Relaxed point defects in Cu2SiTe2Se (Cmc21)

Each is one defect in a periodic cell, named by the atoms that it adds and removes. Nearby atoms may have rearranged, and its site needn't be the most stable one. Unless it was free, the lattice is the bulk crystal's, which may come from another functional.

Ni in place of one Cu atom (Cu15NiSe8Si8Te16, charge +1, atomic moments summing to 1.7 μB), loosely relaxed in r2SCAN:
48
Lattice="0 -7.0228 6.6955 0 -7.0228 -6.6955 12.3274 0 0" pbc="T T T"
Se 6.16 -5.921 -4.252
Se 12.325 -9.414 -4.228
Te 8.207 -9.317 -4.159
Te 2.031 -5.806 -4.238
Te 4.133 -9.333 -4.147
Te 10.276 -5.808 -4.123
Cu 1.936 -8.236 -3.382
Si 6.173 -8.112 -3.374
Cu 4.232 -4.738 -3.38
Si 12.309 -4.575 -3.383
Cu 10.399 -8.244 -3.327
Cu 8.066 -4.732 -3.345
Se 12.282 -11.63 -0.856
Se 6.149 -8.151 -0.898
Se 0.029 -4.593 -0.911
Se 6.183 -1.128 -0.911
Te 4.144 -11.785 -0.805
Te 8.195 -11.734 -0.823
Te 2.029 -8.232 -0.834
Te 10.287 -8.217 -0.784
Te 8.206 -4.751 -0.806
Te 4.118 -4.734 -0.836
Te 2.091 -1.203 -0.786
Te 10.29 -1.202 -0.785
Ni 1.912 -12.8 -0.095
Si 6.204 -12.995 -0.023
Cu 10.371 -12.817 0.027
Si 12.319 -9.421 0.002
Cu 4.211 -9.326 -0.017
Cu 8.084 -9.294 -0.001
Si 6.16 -5.951 -0.036
Cu 1.923 -5.8 -0.025
Cu 10.437 -5.775 0.007
Si 0.002 -2.402 -0.011
Cu 4.278 -2.317 0.006
Cu 8.098 -2.307 -0.012
Se 6.165 -5.92 2.435
Se 0.006 -9.395 2.474
Te 4.12 -9.314 2.539
Te 8.209 -9.323 2.539
Te 2.039 -5.787 2.517
Te 10.29 -5.806 2.553
Si 6.172 -8.114 3.303
Cu 4.239 -4.749 3.342
Cu 8.079 -4.736 3.328
Si 12.325 -4.594 3.322
Cu 1.936 -8.201 3.357
Cu 10.399 -8.234 3.37

Ni in place of one Cu atom (Cu15NiSe8Si8Te16, atomic moments summing to 0.9 μB), relaxed in r2SCAN:
48
Lattice="0 -7.0228 6.6955 0 -7.0228 -6.6955 12.3274 0 0" pbc="T T T"
Se 6.171 -5.922 -4.25
Se 12.322 -9.413 -4.241
Te 4.138 -9.332 -4.157
Te 8.203 -9.322 -4.164
Te 2.046 -5.817 -4.176
Te 10.289 -5.806 -4.145
Cu 1.933 -8.262 -3.359
Si 6.167 -8.113 -3.382
Cu 4.254 -4.742 -3.354
Cu 8.083 -4.736 -3.359
Si 0.007 -4.593 -3.387
Cu 10.402 -8.243 -3.337
Se 0.035 -11.668 -0.864
Se 6.137 -8.153 -0.897
Se 0.021 -4.577 -0.908
Se 6.173 -1.123 -0.91
Te 4.095 -11.817 -0.822
Te 8.191 -11.736 -0.817
Te 2.029 -8.229 -0.815
Te 10.301 -8.227 -0.792
Te 4.122 -4.723 -0.81
Te 8.198 -4.746 -0.815
Te 10.291 -1.201 -0.807
Te 2.059 -1.135 -0.8
Si 6.173 -12.977 -0.035
Ni 1.904 -12.768 0.031
Cu 10.404 -12.809 0.003
Si 0.004 -9.456 -0.017
Cu 4.208 -9.356 -0.018
Cu 8.087 -9.29 -0.01
Si 6.155 -5.951 -0.033
Cu 1.913 -5.785 -0.017
Cu 10.434 -5.771 -0.006
Si 0.01 -2.388 -0.025
Cu 4.233 -2.281 -0.012
Cu 8.097 -2.297 -0.015
Se 6.16 -5.915 2.447
Se 0.01 -9.414 2.454
Te 4.122 -9.323 2.542
Te 8.201 -9.316 2.534
Te 2.026 -5.791 2.522
Te 10.296 -5.804 2.54
Cu 10.409 -8.244 3.346
Si 6.163 -8.109 3.311
Cu 4.233 -4.746 3.339
Cu 8.087 -4.745 3.334
Si 12.325 -4.58 3.33
Cu 1.927 -8.221 3.356

Ni in place of one Cu atom (Cu31NiSe16Si16Te32, charge -1), relaxed in r2SCAN:
96
Lattice="0 -14.0455 0 -12.3274 -7.0228 0 0 -7.0228 -13.3911" pbc="T T T"
Ni -10.391 -26.817 -13.382
Cu -8.077 -23.364 -13.384
Cu -4.233 -23.355 -13.385
Cu -10.405 -19.85 -13.384
Cu -1.91 -19.847 -13.377
Cu -4.236 -16.329 -13.385
Cu -1.907 -12.83 -13.387
Se -12.321 -23.486 -10.961
Se -6.161 -12.937 -10.953
Se -6.162 -19.958 -10.95
Se -12.325 -16.436 -10.943
Te -10.246 -12.862 -10.924
Te -8.195 -23.375 -10.838
Te -10.288 -19.871 -10.839
Te -2.022 -19.856 -10.834
Te -8.19 -16.353 -10.846
Te -4.115 -16.361 -10.84
Te -2.021 -12.841 -10.841
Te -4.119 -9.342 -10.841
Si -12.272 -25.692 -10.076
Si -6.154 -22.161 -10.062
Si -12.317 -18.63 -10.055
Cu -10.397 -15.262 -10.051
Si -6.153 -15.132 -10.064
Cu -10.409 -22.307 -10.036
Cu -8.082 -18.789 -10.04
Cu -4.236 -18.794 -10.036
Cu -1.907 -15.283 -10.041
Cu -8.088 -11.773 -10.045
Cu -4.237 -11.776 -10.037
Cu -1.918 -8.249 -10.045
Se -12.317 -18.667 -7.588
Se -6.155 -15.166 -7.592
Se -12.318 -11.652 -7.585
Se -6.157 -8.142 -7.59
Te -10.296 -22.281 -7.488
Te -8.204 -18.765 -7.496
Te -4.127 -18.77 -7.49
Te -2.028 -15.252 -7.497
Te -10.286 -15.249 -7.507
Te -4.125 -11.752 -7.489
Te -8.205 -11.739 -7.504
Te -2.039 -8.231 -7.506
Si -12.325 -23.502 -6.698
Si -6.164 -19.978 -6.707
Cu -10.405 -19.841 -6.675
Si -12.321 -16.452 -6.717
Cu -8.081 -16.329 -6.686
Cu -4.231 -16.328 -6.688
Si -6.167 -12.955 -6.717
Cu -10.4 -12.818 -6.685
Cu -1.909 -12.819 -6.682
Cu -8.081 -9.308 -6.684
Cu -4.237 -9.31 -6.686
Cu -1.913 -5.8 -6.689
Se -0.002 -9.423 -4.264
Se -6.168 -12.934 -4.243
Se -12.323 -9.42 -4.223
Se -6.178 -5.906 -4.233
Te -2.033 -5.812 -4.152
Te -10.302 -19.859 -4.135
Te -8.195 -16.355 -4.142
Te -4.117 -16.36 -4.145
Te -10.281 -12.851 -4.147
Te -2.02 -12.827 -4.141
Te -8.2 -9.321 -4.141
Te -4.12 -9.337 -4.144
Si -6.155 -15.139 -3.361
Si -12.318 -11.631 -3.359
Si -6.155 -8.113 -3.355
Cu -8.097 -18.788 -3.315
Si -12.323 -18.621 -3.289
Cu -10.409 -15.285 -3.342
Cu -1.92 -15.265 -3.339
Cu -8.086 -11.759 -3.339
Cu -4.236 -11.773 -3.343
Cu -1.913 -8.251 -3.349
Cu -10.403 -8.245 -3.31
Cu -4.242 -4.747 -3.338
Se -6.155 -15.167 -0.897
Se -12.317 -11.661 -0.913
Se -6.157 -8.138 -0.898
Se -12.241 -18.765 -0.8
Te -8.27 -18.778 -0.774
Te -10.291 -15.27 -0.796
Te -2.034 -15.254 -0.798
Te -8.217 -11.718 -0.796
Te -4.123 -11.745 -0.796
Te -2.033 -8.245 -0.809
Te -10.281 -8.119 -0.766
Te -4.12 -4.726 -0.794
Si -12.32 -16.513 -0.028
Si -6.172 -12.943 -0.035
Si -12.289 -9.425 -0.043
Cu -8.109 -9.27 -0.003
Si -6.186 -5.908 -0.043
